Relaxed crystal structures

Li3TaO4 (C2/c), relaxed in r2SCAN:
{"group": "C2/c", "cell": {"a": 8.481, "b": 8.495, "c": 9.279, "beta": 117.07}, "sites": [["Ta", "8f", 0.0796, 0.8584, 0.1248], ["Li", "8f", 0.0411, 0.3979, 0.1251], ["Li", "8f", 0.3131, 0.1186, 0.1138], ["Li", "8f", 0.3191, 0.6233, 0.1364], ["O", "8f", 0.3044, 0.8751, 0.1322], ["O", "8f", 0.0606, 0.6373, 0.1178], ["O", "8f", 0.0578, 0.1095, 0.1126], ["O", "8f", 0.3344, 0.3761, 0.1375]]}

Na3TaO4 (C2/c), relaxed in r2SCAN:
{"group": "C2/c", "cell": {"a": 9.204, "b": 9.203, "c": 9.985, "beta": 114.97}, "sites": [["Ta", "8f", 0.0709, 0.8708, 0.1245], ["Na", "8f", 0.0553, 0.3882, 0.1254], ["Na", "8f", 0.3092, 0.1295, 0.1178], ["Na", "8f", 0.3149, 0.6318, 0.1328], ["O", "8f", 0.2796, 0.8818, 0.1324], ["O", "8f", 0.0563, 0.6658, 0.1167], ["O", "8f", 0.0496, 0.1053, 0.0959], ["O", "8f", 0.3515, 0.3857, 0.1543]]}

LiTaO3 (R-3), relaxed in r2SCAN:
{"group": "R-3", "cell": {"a": 5.213, "c": 14.243}, "sites": [["Li", "6c", 0, 0, 0.3585], ["Ta", "6c", 0, 0, 0.1478], ["O", "18f", 0.3171, 0.0299, 0.244]]}

Ba3Ta2O8 (R-3m), relaxed in r2SCAN:
{"group": "R-3m", "cell": {"a": 6.073, "c": 21.344}, "sites": [["Ba", "3a", 0, 0, 0], ["Ba", "6c", 0, 0, 0.199], ["Ta", "6c", 0, 0, 0.4055], ["O", "6c", 0, 0, 0.3193], ["O", "18h", 0.8338, 0.1662, 0.4344]]}

CsTaO3 (Pbcm), relaxed in r2SCAN:
{"group": "Pbcm", "cell": {"a": 6.074, "b": 11.409, "c": 6.033}, "sites": [["Cs", "4d", 0.961, 0.3901, 0.25], ["Ta", "4d", 0.4766, 0.1568, 0.25], ["O", "4d", 0.1822, 0.1403, 0.25], ["O", "4d", 0.6105, 0.0174, 0.25], ["O", "4c", 0.5699, 0.25, 0]]}
